Relaxed structures from a DFT study of Si substituting for Ni at the coincidence interface of Pnma NiSi(010) with two sheets of graphene

They can include metastable forms and reference structures, such as a clean host or a free molecule. Learned potentials proposed many of the starting structures, and made any amorphous part.

A slab (C84Ni64Si66), relaxed in r2SCAN+rVV10 with the first 58 atoms held:
214
Lattice="5.0979 5.5565 0 -10.1958 11.1131 0 0 0 31.92" pbc="T T F"
C -0.594 2.065 9.863
C 0.781 2.507 9.867
C -1.647 3.036 9.866
C 1.106 3.917 9.866
C -1.322 4.446 9.875
C 2.48 4.359 9.868
C 0.053 4.889 9.871
C -3.749 4.976 9.891
C -2.375 5.417 9.891
C 2.805 5.77 9.868
C -4.802 5.947 9.9
C 4.179 6.213 9.862
C 0.378 6.3 9.873
C 1.752 6.742 9.866
C -2.049 6.828 9.9
C -0.675 7.27 9.892
C -4.477 7.357 9.908
C -3.103 7.799 9.903
C -6.905 7.886 9.902
C 2.077 8.152 9.867
C -5.531 8.328 9.909
C -0.35 8.68 9.893
C -7.959 8.858 9.888
C 1.024 9.122 9.882
C -2.778 9.209 9.908
C -5.206 9.739 9.904
C -1.403 9.651 9.904
C -3.831 10.181 9.909
C -7.634 10.268 9.876
C -6.26 10.71 9.884
C -1.078 11.061 9.904
C -8.687 11.239 9.863
C -3.506 11.59 9.909
C -2.132 12.033 9.91
C -5.935 12.12 9.878
C -8.362 12.648 9.864
C -4.56 12.562 9.895
C -6.988 13.09 9.866
C -4.235 13.972 9.882
C -6.663 14.5 9.867
C -5.289 14.943 9.87
C -4.963 16.354 9.863
Si -2.741 3.088 13.341
Si 2.358 3.109 13.333
Si -0.199 5.089 13.341
Si -2.754 8.647 13.346
Si -7.851 8.66 13.332
Si -5.306 10.656 13.338
Si -0.206 10.655 13.345
Si -5.287 16.213 13.329
Ni 0.627 1.664 13.402
Ni -1.927 6.532 13.411
Ni 3.173 6.527 13.409
Ni -4.482 7.213 13.417
Ni 0.625 7.204 13.419
Ni -7.029 12.102 13.413
Ni -1.935 12.096 13.412
Ni -4.481 12.772 13.406
C 0.401 1.121 6.504
C -0.653 2.094 6.505
C 2.1 2.973 6.504
C -0.327 3.502 6.506
C 1.047 3.946 6.505
C -2.755 4.032 6.512
C -1.381 4.475 6.51
C 3.799 4.825 6.505
C -3.809 5.005 6.518
C 1.372 5.354 6.506
C 2.746 5.798 6.505
C -1.056 5.884 6.513
C 0.318 6.328 6.51
C -3.483 6.413 6.52
C -5.911 6.942 6.522
C -2.109 6.857 6.518
C 3.071 7.207 6.505
C -4.537 7.386 6.523
C 0.644 7.736 6.512
C -6.964 7.915 6.52
C 2.018 8.18 6.51
C -1.784 8.265 6.52
C -0.41 8.709 6.518
C -4.212 8.794 6.523
C -2.837 9.238 6.523
C -6.639 9.323 6.518
C -5.265 9.767 6.521
C -0.085 10.117 6.52
C -7.693 10.296 6.512
C -2.512 10.646 6.523
C -1.138 11.09 6.523
C -4.94 11.176 6.518
C -3.566 11.62 6.521
C -7.367 11.705 6.51
C -5.993 12.149 6.513
C -8.421 12.678 6.506
C -3.24 13.028 6.518
C -5.668 13.557 6.51
C -4.294 14.001 6.513
C -6.722 14.53 6.506
C -3.969 15.409 6.51
C -5.022 16.382 6.506
Si -0.93 2.233 14.947
Si -3.484 5.944 14.944
Si -6.044 7.805 14.945
Si -0.934 7.796 14.946
Si -3.49 11.513 14.946
Si -6.037 13.362 14.947
Ni 0.73 3.765 14.954
Ni -1.822 4.419 14.964
Ni 3.281 4.428 14.966
Si 1.618 5.946 14.953
Ni -4.379 9.328 14.955
Ni 0.729 9.319 14.951
Ni -6.928 9.988 14.954
Ni -1.828 9.982 14.957
Si -8.588 11.52 14.95
Ni -4.374 14.888 14.954
Ni 0.644 1.664 16.646
Si -2.771 3.16 16.613
Si 2.324 3.174 16.62
Si -0.217 5.014 16.617
Ni -1.899 6.527 16.635
Ni -4.456 7.213 16.631
Ni 0.648 7.208 16.642
Si -7.879 8.732 16.608
Si -2.773 8.716 16.601
Si -5.33 10.594 16.603
Si -0.225 10.579 16.604
Ni -7.005 12.099 16.641
Ni -1.905 12.094 16.637
Ni -4.46 12.781 16.636
Si -5.319 16.139 16.62
Ni 3.199 6.531 16.651
Si -0.946 2.251 18.302
Ni 0.736 3.756 18.31
Ni -1.815 4.429 18.284
Ni 3.281 4.433 18.304
Si -3.505 5.932 18.276
Si 1.597 5.937 18.3
Si -6.058 7.823 18.274
Si -0.951 7.803 18.281
Ni -4.368 9.321 18.267
Ni 0.735 9.31 18.287
Ni -6.921 10.005 18.279
Ni -1.822 9.991 18.271
Si -8.603 11.513 18.304
Si -3.509 11.505 18.281
Si -6.054 13.366 18.301
Ni -4.369 14.879 18.295
Ni -1.917 6.524 19.932
Ni -4.463 7.214 19.926
Ni 0.646 7.214 19.949
Si -2.779 8.706 19.916
Si -5.315 10.598 19.935
Si -0.226 10.588 19.933
Ni -1.913 12.101 19.919
Ni 0.64 1.654 19.982
Si -2.764 3.169 19.962
Si 2.328 3.16 19.976
Si -0.233 5.023 19.967
Ni 3.198 6.538 19.958
Si -7.862 8.739 19.95
Ni -7.004 12.099 19.967
Ni -4.451 12.779 19.952
Si -5.318 16.137 19.971
Ni -1.85 9.997 21.544
Ni 0.726 3.759 21.616
Ni -1.846 4.432 21.639
Ni 3.261 4.418 21.645
Si -3.537 5.957 21.628
Si 1.635 5.983 21.643
Si -6.041 7.836 21.579
Si -0.965 7.79 21.596
Ni -4.355 9.321 21.583
Ni 0.718 9.314 21.594
Ni -6.903 10.014 21.608
Ni -4.354 14.865 21.61
Si -0.977 2.249 21.672
Si -8.583 11.536 21.695
Si -3.495 11.56 21.66
Si -5.994 13.321 21.665
Si -0.209 5.098 23.209
Ni 0.624 7.265 23.238
Si -2.723 8.675 23.204
Si -0.385 10.572 23.18
Ni -1.926 12.235 23.228
Si -5.352 16.186 23.177
Ni 0.559 1.64 23.343
Si 2.332 3.042 23.286
Ni -1.96 6.533 23.252
Si -5.277 10.516 23.267
Ni -6.936 12.05 23.27
Si -2.833 3.286 23.419
Ni 3.153 6.638 23.41
Ni -4.479 7.19 23.352
Si -7.844 8.847 23.368
Ni -4.381 12.814 23.403
Ni 0.817 3.812 24.698
Ni 3.268 4.479 24.807
Ni 0.386 9.247 24.784
Ni -4.076 9.308 24.828
Ni -1.683 4.694 24.91
Si -3.637 5.718 24.932
Si -6.076 13.507 24.928
Ni -4.396 15.107 24.9
Si -0.961 2.551 25.002
Si 1.48 5.914 25.015
Si -6.008 8.051 24.983
Si -3.169 11.42 25.081
Si -0.684 7.021 25.225
Ni -5.438 11.427 25.281
Ni -0.828 11.369 25.292
Si -7.261 10.064 25.417
Si -0.226 0.43 25.483
Si -1.819 9.279 25.482

A slab (C84Ni65Si65), relaxed in r2SCAN+rVV10 with the first 58 atoms held:
214
Lattice="5.0979 5.5565 0 -10.1958 11.1131 0 0 0 31.92" pbc="T T F"
C -0.594 2.065 9.863
C 0.781 2.507 9.867
C -1.647 3.036 9.866
C 1.106 3.917 9.866
C -1.322 4.446 9.875
C 2.48 4.359 9.868
C 0.053 4.889 9.871
C -3.749 4.976 9.891
C -2.375 5.417 9.891
C 2.805 5.77 9.868
C -4.802 5.947 9.9
C 4.179 6.213 9.862
C 0.378 6.3 9.873
C 1.752 6.742 9.866
C -2.049 6.828 9.9
C -0.675 7.27 9.892
C -4.477 7.357 9.908
C -3.103 7.799 9.903
C -6.905 7.886 9.902
C 2.077 8.152 9.867
C -5.531 8.328 9.909
C -0.35 8.68 9.893
C -7.959 8.858 9.888
C 1.024 9.122 9.882
C -2.778 9.209 9.908
C -5.206 9.739 9.904
C -1.403 9.651 9.904
C -3.831 10.181 9.909
C -7.634 10.268 9.876
C -6.26 10.71 9.884
C -1.078 11.061 9.904
C -8.687 11.239 9.863
C -3.506 11.59 9.909
C -2.132 12.033 9.91
C -5.935 12.12 9.878
C -8.362 12.648 9.864
C -4.56 12.562 9.895
C -6.988 13.09 9.866
C -4.235 13.972 9.882
C -6.663 14.5 9.867
C -5.289 14.943 9.87
C -4.963 16.354 9.863
Si -2.741 3.088 13.341
Si 2.358 3.109 13.333
Si -0.199 5.089 13.341
Si -2.754 8.647 13.346
Si -7.851 8.66 13.332
Si -5.306 10.656 13.338
Si -0.206 10.655 13.345
Si -5.287 16.213 13.329
Ni 0.627 1.664 13.402
Ni -1.927 6.532 13.411
Ni 3.173 6.527 13.409
Ni -4.482 7.213 13.417
Ni 0.625 7.204 13.419
Ni -7.029 12.102 13.413
Ni -1.935 12.096 13.412
Ni -4.481 12.772 13.406
C 0.34 1.025 6.506
C -0.713 1.998 6.506
C 2.039 2.877 6.506
C -0.388 3.407 6.507
C -2.816 3.936 6.513
C 0.986 3.851 6.506
C -1.442 4.38 6.511
C 3.739 4.73 6.506
C -3.869 4.909 6.519
C 1.311 5.259 6.507
C 2.685 5.703 6.506
C -1.116 5.788 6.514
C 0.258 6.232 6.511
C -3.544 6.317 6.521
C -5.971 6.846 6.524
C -2.17 6.761 6.519
C 3.011 7.111 6.507
C -4.598 7.29 6.524
C 0.583 7.64 6.513
C -7.025 7.819 6.522
C 1.957 8.084 6.511
C -1.845 8.169 6.521
C -0.471 8.613 6.519
C -4.272 8.699 6.524
C -2.898 9.143 6.525
C -6.7 9.228 6.52
C -5.326 9.672 6.522
C -0.145 10.022 6.521
C -7.753 10.201 6.514
C -2.573 10.551 6.524
C -1.199 10.995 6.524
C -5 11.08 6.52
C -3.627 11.524 6.522
C -7.428 11.609 6.511
C -6.054 12.053 6.514
C -8.482 12.582 6.507
C -3.301 12.932 6.52
C -5.729 13.461 6.511
C -4.355 13.905 6.514
C -6.782 14.434 6.507
C -4.029 15.314 6.511
C -5.083 16.287 6.507
Si -0.931 2.234 14.946
Si -3.486 5.946 14.946
Si -6.042 7.804 14.945
Si -0.936 7.796 14.946
Si -8.586 11.519 14.95
Si -3.491 11.514 14.949
Si -6.033 13.36 14.948
Ni 0.729 3.764 14.955
Ni -1.824 4.419 14.962
Ni 3.282 4.428 14.962
Si 1.617 5.947 14.954
Ni -4.378 9.328 14.953
Ni 0.727 9.319 14.951
Ni -6.927 9.988 14.953
Ni -1.829 9.982 14.957
Ni -4.372 14.888 14.956
Ni 0.645 1.665 16.643
Si -2.775 3.161 16.611
Si 2.326 3.173 16.615
Si -0.221 5.018 16.614
Ni -1.903 6.527 16.635
Ni 3.198 6.532 16.648
Ni -4.459 7.213 16.636
Ni 0.644 7.21 16.642
Si -7.874 8.732 16.611
Si -2.777 8.716 16.602
Si -5.327 10.589 16.606
Si -0.226 10.576 16.607
Ni -7.002 12.097 16.64
Ni -1.904 12.093 16.638
Ni -4.456 12.778 16.644
Si -5.318 16.141 16.617
Si -0.95 2.256 18.295
Ni 0.734 3.759 18.299
Ni -1.821 4.431 18.282
Ni 3.281 4.437 18.297
Si -3.51 5.931 18.28
Si 1.593 5.938 18.294
Si -6.057 7.819 18.283
Si -0.959 7.802 18.286
Ni -4.368 9.318 18.278
Ni 0.73 9.308 18.29
Ni -6.914 10.002 18.286
Ni -1.823 9.987 18.274
Si -8.596 11.51 18.297
Si -3.505 11.497 18.283
Si -6.055 13.37 18.296
Ni -4.364 14.879 18.291
Ni -1.922 6.523 19.936
Ni 3.193 6.54 19.946
Ni -4.465 7.209 19.934
Ni 0.64 7.212 19.947
Si -2.788 8.708 19.93
Si -0.233 10.581 19.943
Ni -1.911 12.101 19.929
Ni -4.45 12.775 19.936
Ni 0.64 1.659 19.963
Si -2.766 3.165 19.958
Si 2.33 3.16 19.961
Si -0.237 5.023 19.957
Si -7.857 8.739 19.954
Si -5.314 10.59 19.954
Ni -7 12.099 19.963
Si -5.316 16.153 19.951
Ni 0.727 3.754 21.597
Ni -1.844 4.425 21.633
Ni 3.262 4.438 21.616
Si -3.536 5.947 21.635
Si 1.63 5.98 21.633
Si -6.035 7.841 21.591
Si -0.977 7.785 21.606
Ni -4.363 9.332 21.63
Ni 0.72 9.299 21.596
Ni -6.904 10.02 21.624
Ni -1.858 9.983 21.562
Ni -4.36 14.868 21.571
Si -0.968 2.24 21.664
Si -8.582 11.535 21.677
Si -3.505 11.547 21.653
Si -6.01 13.334 21.652
Si -0.202 5.071 23.212
Ni 0.624 7.248 23.233
Si -2.744 8.667 23.243
Si -0.375 10.54 23.182
Ni -1.913 12.196 23.195
Si -5.335 16.151 23.169
Ni 0.587 1.628 23.329
Si 2.329 3.089 23.267
Ni -1.953 6.512 23.265
Si -7.89 8.79 23.329
Si -5.305 10.556 23.329
Ni -6.964 12.096 23.284
Ni -4.417 12.816 23.318
Si -2.811 3.25 23.401
Ni 3.173 6.62 23.393
Ni -4.478 7.178 23.36
Ni 0.823 3.797 24.722
Ni 3.278 4.517 24.817
Ni 0.441 9.236 24.785
Ni -4.425 14.968 24.831
Ni -1.672 4.625 24.898
Si -3.587 5.719 24.927
Ni -4.12 9.348 24.88
Ni -6.95 10.005 24.886
Si -0.933 2.473 25.011
Si 1.476 5.915 25.003
Si -6.038 8.023 24.991
Si -6.17 13.511 24.961
Si -3.049 11.478 25.14
Si -0.692 7.031 25.217
Ni -0.755 11.37 25.277
Ni -5.207 11.607 25.324
Si 0.009 0.378 25.431
Si -1.792 9.288 25.451
